Relaxed structures from a DFT study of Mn substituting for Ru at the coincidence interface of RuAl(110) with Ti-terminated TiN(111)

They can include metastable forms and reference structures, such as a clean host or a free molecule. Learned potentials proposed many of the starting structures, and made any amorphous part.

A periodic cell (Al78MnN63Ru77Ti84, net moment 3.3 μB), relaxed in r2SCAN with the first 68 atoms held:
303
Lattice="-2.9827 8.4365 0 -17.8964 -4.2182 0 0.049 0.2962 22.4024" pbc="T T T"
N -12.57 -0.913 18.349
N -15.535 -0.338 18.343
N -14.607 4.693 18.337
N -14.542 -3.151 18.364
N -17.485 -2.55 18.403
N -9.612 -1.518 18.416
N -18.515 0.248 18.357
N -7.617 0.705 18.439
N -10.617 1.309 18.4
N -13.598 1.882 18.378
N -16.556 2.457 18.387
N -19.497 3.048 18.406
N -8.658 3.514 18.415
N -11.647 4.104 18.364
N -3.623 5.074 18.389
N -6.622 5.694 18.447
N -4.571 7.875 18.431
N -4.587 0.071 18.464
N -2.596 2.283 18.455
N -5.631 2.909 18.454
N -9.627 6.313 18.472
Ti -12.896 -2.577 19.523
Ti -15.791 -1.997 19.533
Ti -11.995 2.434 19.497
Ti -0.883 2.808 19.515
Ti -14.958 3.036 19.514
Ti -12.997 5.222 19.54
Ti -4.922 6.165 19.546
Ti -7.98 -0.923 19.558
Ti -10.929 -0.317 19.562
Ti -13.887 0.222 19.587
Ti -2.849 0.608 19.623
Ti -16.855 0.752 19.596
Ti -5.904 1.201 19.615
Ti -8.972 1.828 19.593
Ti -3.946 3.429 19.582
Ti -17.883 3.623 19.553
Ti -7.011 4.033 19.61
Ti -10.038 4.619 19.611
Ti -1.94 5.539 19.564
Ti -7.95 6.827 19.589
Ti -2.895 8.449 19.572
Ru -15.34 4.634 21.64
Ru -18.453 4.808 21.649
Ru -12.335 0.42 21.672
Ru -9.36 0.365 21.673
Ru -15.378 0.53 21.69
Ru -18.414 0.641 21.697
Ru -0.652 0.641 21.748
Ru -12.19 4.625 21.726
Ru -3.452 4.836 21.716
Ru -6.486 0.363 21.788
Ru -9.165 4.659 21.817
Ru -6.302 4.822 21.774
Al -10.859 -1.746 21.929
Al -13.932 -1.593 21.899
Al -17.003 -1.483 21.92
Ru -3.638 0.549 21.852
Al -13.752 2.548 21.922
Al -10.732 2.527 21.921
Al -16.845 2.63 21.941
Al -7.798 2.546 21.99
Al -4.996 2.647 22.024
Al -2.088 2.718 21.974
Al -19.919 2.755 21.967
Al -10.791 6.669 22.092
Al -4.99 6.977 22.1
Al -7.888 6.814 22.215
Al -16.955 -3.948 1.533
Ru -15.449 -1.874 1.533
Ru -12.424 -1.928 1.527
Al -16.936 0.25 1.506
Al -13.907 0.191 1.496
Al -10.909 0.161 1.516
Ru -15.399 2.312 1.542
Al -16.929 4.441 1.47
Al -13.886 4.385 1.498
Al -2.033 4.487 1.541
Ru -9.43 -1.955 1.602
Ru -18.444 -1.837 1.586
Al -7.96 0.178 1.607
Al -2.045 0.273 1.622
Ru -12.386 2.275 1.555
Ru -9.415 2.279 1.601
Ru -6.461 2.313 1.644
Ru -18.428 2.365 1.559
Ru -3.512 2.359 1.633
Al -10.887 4.367 1.592
Al -7.89 4.407 1.648
Al -4.967 4.456 1.622
Ru -3.509 6.604 1.639
Al -5.017 0.221 1.678
Ru -9.442 6.498 1.736
Ru -6.46 6.571 1.74
Al -13.927 -1.888 3.647
Ru -18.424 0.229 3.642
Ru -15.424 0.218 3.604
Ru -12.418 0.206 3.623
Ru -18.406 4.447 3.631
Ru -15.438 4.426 3.583
Al -16.919 -1.882 3.679
Al -10.936 -1.907 3.693
Ru -9.448 0.197 3.686
Ru -6.479 0.209 3.747
Ru -0.51 0.238 3.693
Al -19.895 2.343 3.723
Al -16.925 2.325 3.657
Al -13.913 2.317 3.663
Al -10.927 2.315 3.714
Al -2.01 2.338 3.739
Ru -12.427 4.416 3.655
Ru -9.42 4.423 3.702
Ru -3.489 4.452 3.709
Ru -3.491 0.232 3.752
Al -7.952 2.314 3.762
Al -4.983 2.331 3.781
Ru -6.455 4.439 3.753
Al -10.963 6.533 3.79
Al -7.953 6.551 3.839
Al -4.966 6.558 3.81
Al -14.002 4.436 5.65
Al -16.926 0.205 5.698
Al -13.929 0.229 5.677
Al -10.929 0.228 5.748
Al -16.899 4.434 5.734
Al -10.896 4.442 5.721
Ru -18.396 -1.912 5.818
Ru -15.41 -1.904 5.761
Ru -12.431 -1.879 5.77
Al -7.975 0.22 5.836
Al -1.982 0.209 5.836
Ru -18.401 2.312 5.803
Ru -15.443 2.322 5.751
Ru -9.45 2.344 5.844
Ru -12.447 2.405 5.834
Al -19.874 4.425 5.774
Al -1.993 4.422 5.79
Ru -9.461 -1.951 5.913
Al -4.978 0.225 5.864
Ru -6.476 2.338 5.896
Ru -3.48 2.318 5.878
Al -4.974 4.433 5.856
Al -7.978 4.45 5.857
Ru -6.463 6.547 5.907
Ru -3.468 6.531 5.867
Ru -9.463 6.564 5.897
Al -13.878 -1.902 7.839
Ru -15.444 0.165 7.775
Ru -12.462 0.29 7.785
Al -14.053 2.277 7.84
Mn -12.495 4.471 7.836
Al -16.866 -1.961 7.891
Al -10.997 -1.771 7.928
Ru -18.381 0.157 7.872
Ru -0.458 0.16 7.928
Ru -9.465 0.274 7.932
Al -16.915 2.306 7.886
Al -10.95 2.339 7.911
Ru -18.357 4.404 7.88
Ru -15.326 4.453 7.877
Al -7.949 -1.769 8.022
Ru -3.456 0.202 7.978
Ru -6.466 0.284 7.987
Al -19.851 2.278 7.967
Al -4.962 2.338 8.022
Al -1.95 2.273 7.979
Al -8.011 2.391 8.01
Ru -3.462 4.401 7.952
Ru -9.597 4.495 7.963
Ru -6.504 4.454 7.975
Al -4.954 6.513 8.005
Al -7.986 6.574 8.018
Al -13.959 0.264 9.706
Al -16.856 0.082 9.818
Al -11.07 0.417 9.837
Al -19.745 4.342 9.938
Al -1.915 4.303 9.947
Al -16.838 4.42 9.878
Al -1.853 0.101 9.995
Al -4.915 0.216 10.019
Al -7.977 0.386 9.996
Ru -12.668 2.485 10.032
Al -4.99 4.433 9.97
Al -8.105 4.514 9.982
Al -14.089 4.55 10.011
Al -11.097 4.56 10.047
Ru -15.218 -1.923 10.059
Ru -12.379 -1.711 10.132
Ru -15.534 2.243 10.136
Ru -18.205 -2.022 10.167
Ru -9.497 -1.716 10.231
Ru -18.382 2.226 10.196
Ru -9.655 2.438 10.189
Ru -3.421 6.416 10.217
Ru -6.462 6.523 10.224
Ru -9.501 6.649 10.24
Ru -3.384 2.252 10.266
Ru -6.496 2.439 10.277
Ti -12.942 -2.595 12.302
Ti -16.004 -1.994 12.291
Ti -13.884 0.215 12.328
Ti -11.79 2.431 12.283
Ti -1.045 2.824 12.344
Ti -14.825 3.018 12.313
Ti -17.889 3.622 12.328
Ti -12.855 5.214 12.332
Ti -4.982 6.304 12.318
Ti -7.947 6.834 12.332
Ti -7.922 -1.069 12.351
Ti -10.869 -0.47 12.355
Ti -3.063 0.615 12.383
Ti -16.915 0.886 12.369
Ti -5.959 1.192 12.39
Ti -8.837 1.828 12.379
Ti -3.955 3.43 12.36
Ti -6.88 4.017 12.394
Ti -9.834 4.616 12.437
Ti -2 5.734 12.351
Ti -3.057 8.464 12.399
N -12.207 0.737 13.433
N -11.232 -2.094 13.477
N -14.266 -1.458 13.451
N -17.265 -0.823 13.484
N -9.239 0.132 13.498
N -1.369 1.168 13.512
N -15.214 1.354 13.468
N -4.313 1.768 13.549
N -18.213 1.979 13.524
N -10.192 2.945 13.548
N -13.174 3.534 13.495
N -2.341 4.007 13.508
N -16.204 4.139 13.463
N -5.282 4.597 13.526
N -19.239 4.769 13.459
N -8.233 5.173 13.541
N -11.215 5.742 13.519
N -6.283 -0.471 13.568
N -7.228 2.361 13.577
N -3.322 6.806 13.557
N -6.301 7.393 13.573
Ti -14.585 -3.138 14.643
Ti -17.563 -2.523 14.687
Ti -9.57 -1.549 14.701
Ti -12.569 -0.936 14.672
Ti -15.571 -0.325 14.67
Ti -18.568 0.299 14.701
Ti -7.613 0.673 14.744
Ti -10.57 1.27 14.687
Ti -13.536 1.856 14.651
Ti -2.644 2.297 14.721
Ti -16.533 2.487 14.678
Ti -19.524 3.113 14.706
Ti -11.563 4.086 14.726
Ti -14.564 4.696 14.68
Ti -3.639 5.133 14.717
Ti -6.616 5.709 14.725
Ti -9.575 6.295 14.736
Ti -4.631 7.93 14.748
Ti -4.64 0.085 14.771
Ti -5.606 2.892 14.758
Ti -8.57 3.495 14.767
N -12.905 -2.608 15.907
N -15.882 -2.007 15.921
N -10.92 -0.394 15.934
N -13.9 0.204 15.908
N -16.88 0.804 15.927
N -11.911 2.409 15.932
N -14.892 3.009 15.915
N -17.873 3.623 15.931
N -12.908 5.232 15.938
N -7.932 -0.991 15.981
N -2.971 0.623 15.993
N -5.948 1.224 16.007
N -8.928 1.818 15.978
N -0.976 2.821 15.955
N -3.964 3.43 15.983
N -6.942 4.041 16
N -9.924 4.64 15.982
N -1.97 5.636 15.957
N -4.956 6.248 15.988
N -7.934 6.849 16.006
N -2.964 8.45 15.96
Ti -14.212 -1.467 17.144
Ti -13.265 3.555 17.149
Ti -11.241 -2.058 17.172
Ti -17.205 -0.876 17.167
Ti -6.281 -0.45 17.241
Ti -9.281 0.163 17.214
Ti -12.26 0.758 17.182
Ti -1.291 1.14 17.227
Ti -15.221 1.345 17.19
Ti -18.197 1.921 17.198
Ti -7.269 2.355 17.241
Ti -10.271 2.961 17.19
Ti -2.313 3.941 17.208
Ti -16.23 4.161 17.156
Ti -5.303 4.564 17.237
Ti -19.194 4.758 17.193
Ti -11.268 5.78 17.224
Ti -3.269 6.755 17.214
Ti -6.264 7.377 17.247
Ti -4.267 1.754 17.272
Ti -8.295 5.192 17.259

A periodic cell (Al78MnN63Ru77Ti84, net moment 3.3 μB), relaxed in r2SCAN with the first 68 atoms held:
303
Lattice="-2.9827 8.4365 0 -17.8964 -4.2182 0 0.049 0.2962 22.4024" pbc="T T T"
N -12.57 -0.913 18.349
N -15.535 -0.338 18.343
N -14.607 4.693 18.337
N -14.542 -3.151 18.364
N -17.485 -2.55 18.403
N -9.612 -1.518 18.416
N -18.515 0.248 18.357
N -7.617 0.705 18.439
N -10.617 1.309 18.4
N -13.598 1.882 18.378
N -16.556 2.457 18.387
N -19.497 3.048 18.406
N -8.658 3.514 18.415
N -11.647 4.104 18.364
N -3.623 5.074 18.389
N -6.622 5.694 18.447
N -4.571 7.875 18.431
N -4.587 0.071 18.464
N -2.596 2.283 18.455
N -5.631 2.909 18.454
N -9.627 6.313 18.472
Ti -12.896 -2.577 19.523
Ti -15.791 -1.997 19.533
Ti -11.995 2.434 19.497
Ti -0.883 2.808 19.515
Ti -14.958 3.036 19.514
Ti -12.997 5.222 19.54
Ti -4.922 6.165 19.546
Ti -7.98 -0.923 19.558
Ti -10.929 -0.317 19.562
Ti -13.887 0.222 19.587
Ti -2.849 0.608 19.623
Ti -16.855 0.752 19.596
Ti -5.904 1.201 19.615
Ti -8.972 1.828 19.593
Ti -3.946 3.429 19.582
Ti -17.883 3.623 19.553
Ti -7.011 4.033 19.61
Ti -10.038 4.619 19.611
Ti -1.94 5.539 19.564
Ti -7.95 6.827 19.589
Ti -2.895 8.449 19.572
Ru -15.34 4.634 21.64
Ru -18.453 4.808 21.649
Ru -12.335 0.42 21.672
Ru -9.36 0.365 21.673
Ru -15.378 0.53 21.69
Ru -18.414 0.641 21.697
Ru -0.652 0.641 21.748
Ru -12.19 4.625 21.726
Ru -3.452 4.836 21.716
Ru -6.486 0.363 21.788
Ru -9.165 4.659 21.817
Ru -6.302 4.822 21.774
Al -10.859 -1.746 21.929
Al -13.932 -1.593 21.899
Al -17.003 -1.483 21.92
Ru -3.638 0.549 21.852
Al -13.752 2.548 21.922
Al -10.732 2.527 21.921
Al -16.845 2.63 21.941
Al -7.798 2.546 21.99
Al -4.996 2.647 22.024
Al -2.088 2.718 21.974
Al -19.919 2.755 21.967
Al -10.791 6.669 22.092
Al -4.99 6.977 22.1
Al -7.888 6.814 22.215
Al -16.951 -3.953 1.527
Ru -15.446 -1.882 1.533
Ru -12.423 -1.939 1.526
Al -16.934 0.242 1.513
Al -13.911 0.183 1.496
Al -10.907 0.152 1.509
Ru -15.398 2.301 1.543
Al -16.92 4.43 1.482
Al -13.877 4.374 1.486
Al -2.027 4.481 1.549
Ru -9.426 -1.965 1.601
Ru -18.443 -1.841 1.588
Al -7.955 0.171 1.599
Al -2.056 0.269 1.608
Ru -12.382 2.266 1.554
Ru -9.414 2.275 1.599
Ru -6.462 2.308 1.646
Ru -18.424 2.355 1.56
Ru -3.513 2.355 1.632
Al -10.884 4.362 1.598
Al -4.966 4.451 1.624
Ru -3.507 6.596 1.64
Al -5.015 0.216 1.677
Al -7.902 4.402 1.662
Ru -9.44 6.49 1.735
Ru -6.46 6.563 1.74
Al -13.927 -1.915 3.649
Ru -15.424 0.196 3.616
Ru -12.419 0.186 3.613
Ru -18.404 4.428 3.623
Ru -15.387 4.411 3.583
Al -16.917 -1.901 3.687
Al -10.928 -1.916 3.68
Ru -18.412 0.221 3.657
Ru -9.437 0.19 3.671
Ru -6.474 0.198 3.747
Ru -0.531 0.221 3.663
Al -19.886 2.327 3.732
Al -16.915 2.315 3.67
Al -13.914 2.291 3.66
Al -10.925 2.297 3.706
Al -2.01 2.331 3.741
Ru -12.427 4.397 3.664
Ru -9.44 4.407 3.733
Ru -3.483 4.439 3.71
Ru -3.492 0.217 3.755
Al -7.951 2.307 3.761
Al -4.976 2.321 3.782
Ru -6.457 4.424 3.752
Al -10.953 6.517 3.779
Al -7.955 6.531 3.837
Al -4.967 6.537 3.812
Al -16.835 4.414 5.633
Al -16.921 0.188 5.721
Al -13.929 0.186 5.679
Al -10.926 0.214 5.726
Al -19.938 4.412 5.686
Ru -15.405 -1.989 5.818
Ru -18.398 -1.926 5.819
Ru -12.413 -1.904 5.756
Ru -9.457 -1.894 5.835
Al -7.963 0.214 5.827
Al -1.973 0.19 5.84
Ru -15.423 2.298 5.764
Ru -12.443 2.323 5.78
Ru -9.453 2.333 5.844
Al -13.937 4.42 5.751
Al -10.961 4.432 5.807
Al -4.969 4.415 5.849
Al -1.98 4.415 5.798
Al -4.973 0.207 5.872
Ru -6.472 2.32 5.892
Ru -3.476 2.299 5.884
Ru -18.395 2.365 5.878
Al -7.968 4.433 5.855
Ru -9.463 6.544 5.897
Ru -6.462 6.531 5.907
Ru -3.468 6.509 5.868
Al -13.815 -1.847 7.83
Ru -15.406 0.141 7.786
Ru -12.425 0.266 7.78
Mn -18.349 4.385 7.802
Al -16.904 -1.92 7.891
Al -10.947 -1.878 7.902
Ru -18.382 0.141 7.897
Ru -0.361 0.131 7.933
Ru -9.469 0.263 7.903
Al -16.867 2.2 7.909
Al -13.991 2.332 7.854
Al -10.992 2.383 7.913
Ru -15.515 4.415 7.872
Ru -12.485 4.456 7.911
Ru -6.476 0.231 7.986
Ru -3.439 0.177 7.986
Al -19.895 2.184 7.989
Al -1.933 2.236 7.985
Al -4.974 2.288 8.025
Al -7.995 2.357 8.006
Ru -3.472 4.347 7.954
Ru -6.487 4.429 7.969
Ru -9.501 4.468 7.957
Al -4.941 6.49 8.003
Al -10.979 6.577 7.999
Al -7.972 6.55 8.02
Al -13.935 0.186 9.71
Al -16.82 0.015 9.839
Al -11.033 0.354 9.818
Al -14.031 4.47 9.906
Ru -15.212 -2.054 10
Al -1.833 0.075 9.989
Al -4.924 0.188 10.017
Al -7.999 0.342 9.98
Al -19.746 4.273 9.995
Al -16.787 4.34 9.969
Al -1.928 4.26 9.958
Al -5.001 4.4 9.975
Al -11.109 4.5 9.99
Al -8.082 4.486 9.991
Ru -12.359 -1.785 10.119
Ru -12.666 2.359 10.093
Ru -18.191 -2.061 10.172
Ru -9.491 -1.772 10.235
Ru -18.374 2.165 10.172
Ru -15.522 2.172 10.153
Ru -9.647 2.407 10.186
Ru -3.422 6.379 10.219
Ru -6.456 6.507 10.224
Ru -9.502 6.611 10.244
Ru -3.386 2.218 10.271
Ru -6.503 2.397 10.273
Ti -12.957 -2.576 12.309
Ti -16.012 -1.98 12.27
Ti -13.891 0.248 12.33
Ti -11.799 2.442 12.303
Ti -1.043 2.834 12.348
Ti -14.829 3.033 12.31
Ti -17.906 3.644 12.348
Ti -12.869 5.233 12.316
Ti -2.001 5.745 12.344
Ti -4.985 6.303 12.323
Ti -7.95 6.832 12.327
Ti -7.923 -1.064 12.352
Ti -10.874 -0.448 12.359
Ti -3.062 0.616 12.377
Ti -16.919 0.905 12.369
Ti -5.952 1.198 12.393
Ti -8.837 1.835 12.373
Ti -3.952 3.434 12.362
Ti -6.878 4.02 12.403
Ti -9.844 4.624 12.413
Ti -3.07 8.474 12.417
N -14.274 -1.441 13.441
N -12.212 0.748 13.444
N -16.268 -3.647 13.463
N -11.239 -2.08 13.475
N -17.266 -0.81 13.483
N -9.241 0.138 13.496
N -1.374 1.177 13.517
N -15.22 1.372 13.473
N -18.218 1.99 13.526
N -10.189 2.954 13.548
N -13.181 3.546 13.497
N -2.34 4.014 13.508
N -16.213 4.155 13.465
N -5.281 4.598 13.528
N -8.239 5.173 13.536
N -11.221 5.748 13.512
N -6.284 -0.469 13.564
N -4.309 1.771 13.552
N -7.229 2.363 13.577
N -3.325 6.809 13.561
N -6.304 7.393 13.573
Ti -14.594 -3.125 14.642
Ti -17.562 -2.512 14.686
Ti -9.574 -1.542 14.7
Ti -12.575 -0.926 14.674
Ti -15.574 -0.317 14.664
Ti -18.569 0.31 14.701
Ti -7.614 0.677 14.742
Ti -10.569 1.277 14.69
Ti -13.541 1.868 14.659
Ti -2.644 2.298 14.723
Ti -16.537 2.5 14.68
Ti -19.528 3.121 14.71
Ti -11.568 4.096 14.722
Ti -14.569 4.705 14.673
Ti -3.64 5.136 14.716
Ti -6.616 5.71 14.726
Ti -9.577 6.297 14.731
Ti -4.642 0.085 14.769
Ti -5.606 2.895 14.761
Ti -8.572 3.5 14.765
Ti -4.636 7.934 14.752
N -12.908 -2.602 15.907
N -15.885 -1.998 15.922
N -10.922 -0.389 15.934
N -13.903 0.21 15.909
N -16.882 0.811 15.928
N -11.912 2.416 15.934
N -14.895 3.017 15.916
N -17.876 3.63 15.933
N -12.91 5.237 15.935
N -7.934 -0.989 15.979
N -2.972 0.626 15.994
N -5.949 1.225 16.007
N -8.928 1.821 15.978
N -0.978 2.827 15.955
N -3.964 3.433 15.984
N -6.943 4.043 15.999
N -9.926 4.642 15.98
N -1.971 5.641 15.957
N -4.958 6.25 15.988
N -7.936 6.849 16.005
N -2.966 8.456 15.961
Ti -14.213 -1.463 17.145
Ti -13.266 3.559 17.149
Ti -11.241 -2.056 17.171
Ti -17.207 -0.873 17.168
Ti -6.283 -0.45 17.241
Ti -9.281 0.165 17.214
Ti -12.261 0.76 17.183
Ti -1.291 1.141 17.23
Ti -15.222 1.346 17.189
Ti -18.198 1.923 17.199
Ti -7.271 2.356 17.241
Ti -10.273 2.963 17.189
Ti -2.313 3.942 17.208
Ti -16.232 4.165 17.155
Ti -5.304 4.565 17.238
Ti -19.194 4.761 17.194
Ti -11.268 5.781 17.223
Ti -3.27 6.755 17.214
Ti -6.266 7.378 17.246
Ti -4.267 1.754 17.271
Ti -8.296 5.193 17.258

A periodic cell (Al78MnN63Ru77Ti84, net moment 3.2 μB), relaxed in r2SCAN with the first 68 atoms held:
303
Lattice="-2.9827 8.4365 0 -17.8964 -4.2182 0 0.049 0.2962 22.4024" pbc="T T T"
N -12.57 -0.913 18.349
N -15.535 -0.338 18.343
N -14.607 4.693 18.337
N -14.542 -3.151 18.364
N -17.485 -2.55 18.403
N -9.612 -1.518 18.416
N -18.515 0.248 18.357
N -7.617 0.705 18.439
N -10.617 1.309 18.4
N -13.598 1.882 18.378
N -16.556 2.457 18.387
N -19.497 3.048 18.406
N -8.658 3.514 18.415
N -11.647 4.104 18.364
N -3.623 5.074 18.389
N -6.622 5.694 18.447
N -4.571 7.875 18.431
N -4.587 0.071 18.464
N -2.596 2.283 18.455
N -5.631 2.909 18.454
N -9.627 6.313 18.472
Ti -12.896 -2.577 19.523
Ti -15.791 -1.997 19.533
Ti -11.995 2.434 19.497
Ti -0.883 2.808 19.515
Ti -14.958 3.036 19.514
Ti -12.997 5.222 19.54
Ti -4.922 6.165 19.546
Ti -7.98 -0.923 19.558
Ti -10.929 -0.317 19.562
Ti -13.887 0.222 19.587
Ti -2.849 0.608 19.623
Ti -16.855 0.752 19.596
Ti -5.904 1.201 19.615
Ti -8.972 1.828 19.593
Ti -3.946 3.429 19.582
Ti -17.883 3.623 19.553
Ti -7.011 4.033 19.61
Ti -10.038 4.619 19.611
Ti -1.94 5.539 19.564
Ti -7.95 6.827 19.589
Ti -2.895 8.449 19.572
Ru -15.34 4.634 21.64
Ru -18.453 4.808 21.649
Ru -12.335 0.42 21.672
Ru -9.36 0.365 21.673
Ru -15.378 0.53 21.69
Ru -18.414 0.641 21.697
Ru -0.652 0.641 21.748
Ru -12.19 4.625 21.726
Ru -3.452 4.836 21.716
Ru -6.486 0.363 21.788
Ru -9.165 4.659 21.817
Ru -6.302 4.822 21.774
Al -10.859 -1.746 21.929
Al -13.932 -1.593 21.899
Al -17.003 -1.483 21.92
Ru -3.638 0.549 21.852
Al -13.752 2.548 21.922
Al -10.732 2.527 21.921
Al -16.845 2.63 21.941
Al -7.798 2.546 21.99
Al -4.996 2.647 22.024
Al -2.088 2.718 21.974
Al -19.919 2.755 21.967
Al -10.791 6.669 22.092
Al -4.99 6.977 22.1
Al -7.888 6.814 22.215
Al -16.957 -3.951 1.531
Ru -15.45 -1.88 1.533
Ru -12.425 -1.934 1.526
Al -16.936 0.247 1.506
Al -13.92 0.189 1.477
Al -10.906 0.158 1.504
Ru -15.401 2.31 1.54
Al -16.919 4.436 1.487
Al -13.888 4.382 1.507
Al -2.032 4.485 1.542
Ru -9.431 -1.962 1.601
Ru -18.445 -1.84 1.587
Al -7.959 0.174 1.596
Al -2.046 0.27 1.623
Ru -12.386 2.275 1.557
Ru -9.416 2.281 1.599
Ru -6.465 2.313 1.646
Ru -18.427 2.362 1.56
Ru -3.511 2.357 1.632
Al -10.886 4.367 1.604
Al -4.97 4.453 1.623
Ru -3.51 6.601 1.639
Al -5.01 0.219 1.663
Al -7.907 4.405 1.669
Ru -9.442 6.49 1.736
Ru -6.46 6.567 1.739
Al -13.932 -1.905 3.643
Ru -18.421 0.225 3.644
Ru -15.427 0.211 3.605
Ru -12.443 0.197 3.584
Ru -18.409 4.438 3.63
Ru -15.417 4.423 3.617
Al -16.923 -1.889 3.679
Al -10.935 -1.911 3.688
Ru -9.444 0.195 3.666
Ru -6.458 0.206 3.718
Ru -0.513 0.232 3.694
Al -19.896 2.337 3.72
Al -16.918 2.325 3.659
Al -13.923 2.316 3.66
Al -10.924 2.308 3.715
Al -2.012 2.332 3.741
Ru -12.43 4.412 3.67
Ru -9.446 4.409 3.744
Ru -3.487 4.448 3.708
Ru -3.495 0.224 3.753
Al -7.962 2.313 3.774
Al -4.979 2.331 3.78
Ru -6.459 4.431 3.753
Al -10.96 6.525 3.788
Al -7.957 6.531 3.838
Al -4.969 6.55 3.811
Al -10.999 0.219 5.643
Al -16.923 0.198 5.706
Al -13.926 0.215 5.676
Al -7.91 0.222 5.745
Al -16.914 4.422 5.729
Ru -18.397 -1.92 5.819
Ru -15.415 -1.91 5.758
Ru -12.438 -1.894 5.761
Al -1.989 0.2 5.838
Ru -18.404 2.302 5.801
Ru -15.436 2.317 5.76
Ru -12.452 2.344 5.779
Al -19.88 4.419 5.772
Al -13.933 4.448 5.751
Al -10.963 4.444 5.819
Al -4.969 4.426 5.849
Al -1.993 4.41 5.792
Ru -9.461 -1.816 5.895
Al -4.987 0.214 5.869
Ru -9.465 2.263 5.926
Ru -6.469 2.33 5.893
Ru -3.483 2.308 5.881
Al -7.979 4.424 5.859
Ru -9.464 6.547 5.895
Ru -6.467 6.538 5.909
Ru -3.466 6.524 5.866
Al -13.887 -1.903 7.832
Ru -15.419 0.182 7.774
Ru -12.373 0.261 7.784
Mn -9.479 0.271 7.843
Al -13.984 2.341 7.842
Al -16.858 -1.955 7.888
Al -11.011 -1.918 7.908
Ru -18.379 0.146 7.877
Ru -0.464 0.157 7.927
Al -16.928 2.285 7.89
Al -11.06 2.447 7.934
Ru -18.381 4.392 7.879
Ru -15.443 4.418 7.866
Ru -3.463 4.387 7.949
Ru -12.491 4.493 7.921
Ru -6.566 0.245 7.984
Ru -3.474 0.193 7.983
Al -19.858 2.264 7.97
Al -4.981 2.311 8.022
Al -1.956 2.263 7.98
Al -7.938 2.424 8.021
Ru -9.492 4.452 7.972
Ru -6.476 4.467 7.971
Al -10.932 6.525 8.006
Al -4.946 6.517 8.005
Al -7.993 6.566 8.021
Al -13.94 0.232 9.687
Al -16.847 0.064 9.817
Al -11.109 0.394 9.883
Al -19.749 4.329 9.941
Al -1.927 4.289 9.948
Al -16.849 4.393 9.894
Al -14.054 4.504 9.925
Al -1.855 0.095 9.995
Al -4.945 0.202 10.009
Al -4.988 4.426 9.975
Al -11.107 4.517 10
Al -8.08 4.498 10.001
Ru -15.214 -1.939 10.059
Ru -12.372 -1.762 10.122
Al -7.939 0.363 10.057
Ru -15.537 2.216 10.139
Ru -12.684 2.407 10.095
Ru -18.207 -2.032 10.167
Ru -9.501 -1.704 10.176
Ru -18.388 2.206 10.201
Ru -9.638 2.375 10.154
Ru -3.424 6.408 10.218
Ru -6.464 6.524 10.225
Ru -9.51 6.612 10.246
Ru -3.395 2.235 10.266
Ru -6.495 2.428 10.273
Ti -12.951 -2.585 12.302
Ti -16.004 -1.989 12.29
Ti -13.881 0.231 12.318
Ti -11.798 2.434 12.305
Ti -1.043 2.826 12.342
Ti -14.823 3.022 12.301
Ti -17.893 3.627 12.335
Ti -12.859 5.227 12.312
Ti -2 5.735 12.35
Ti -4.982 6.306 12.32
Ti -7.945 6.831 12.332
Ti -7.911 -1.068 12.371
Ti -10.863 -0.459 12.373
Ti -3.064 0.618 12.381
Ti -16.914 0.893 12.367
Ti -5.956 1.196 12.395
Ti -8.832 1.833 12.378
Ti -3.954 3.434 12.363
Ti -6.876 4.023 12.407
Ti -9.838 4.62 12.422
Ti -3.058 8.466 12.4
N -14.266 -1.45 13.449
N -12.206 0.741 13.444
N -11.236 -2.09 13.474
N -17.264 -0.818 13.482
N -9.234 0.139 13.502
N -1.369 1.17 13.512
N -15.212 1.362 13.465
N -18.213 1.981 13.526
N -10.187 2.95 13.544
N -13.176 3.545 13.493
N -2.338 4.008 13.508
N -16.205 4.145 13.459
N -5.279 4.599 13.529
N -19.242 4.774 13.46
N -8.235 5.174 13.541
N -11.217 5.741 13.513
N -6.282 -0.468 13.569
N -4.31 1.77 13.553
N -7.227 2.363 13.579
N -3.322 6.808 13.558
N -6.301 7.394 13.573
Ti -14.587 -3.134 14.643
Ti -17.562 -2.52 14.687
Ti -9.571 -1.548 14.7
Ti -12.572 -0.932 14.672
Ti -15.57 -0.321 14.665
Ti -18.567 0.302 14.701
Ti -7.614 0.676 14.748
Ti -10.566 1.277 14.693
Ti -13.539 1.863 14.653
Ti -2.642 2.298 14.722
Ti -16.532 2.492 14.677
Ti -19.524 3.115 14.707
Ti -11.563 4.095 14.724
Ti -14.564 4.701 14.671
Ti -3.638 5.134 14.717
Ti -6.613 5.71 14.728
Ti -9.575 6.294 14.734
Ti -4.631 7.932 14.748
Ti -4.641 0.084 14.771
Ti -5.604 2.894 14.761
Ti -8.57 3.498 14.767
N -12.905 -2.606 15.907
N -15.882 -2.004 15.921
N -10.919 -0.392 15.934
N -13.901 0.207 15.907
N -16.879 0.807 15.926
N -11.911 2.413 15.933
N -14.892 3.012 15.914
N -17.873 3.625 15.931
N -12.908 5.234 15.935
N -7.932 -0.991 15.982
N -2.97 0.624 15.993
N -5.947 1.225 16.009
N -8.927 1.821 15.98
N -0.976 2.823 15.955
N -3.962 3.431 15.984
N -6.942 4.042 16.001
N -9.924 4.641 15.982
N -1.969 5.637 15.958
N -4.956 6.25 15.989
N -7.934 6.849 16.007
N -2.963 8.452 15.96
Ti -14.213 -1.466 17.144
Ti -13.265 3.557 17.148
Ti -11.241 -2.057 17.172
Ti -17.205 -0.875 17.167
Ti -6.281 -0.45 17.243
Ti -9.281 0.164 17.215
Ti -12.261 0.759 17.182
Ti -1.29 1.14 17.228
Ti -15.221 1.345 17.189
Ti -18.197 1.922 17.198
Ti -7.27 2.356 17.242
Ti -10.272 2.962 17.19
Ti -2.312 3.941 17.208
Ti -16.23 4.162 17.155
Ti -5.303 4.565 17.238
Ti -19.193 4.759 17.193
Ti -11.268 5.78 17.224
Ti -3.269 6.755 17.213
Ti -6.264 7.378 17.248
Ti -4.267 1.754 17.272
Ti -8.296 5.193 17.259
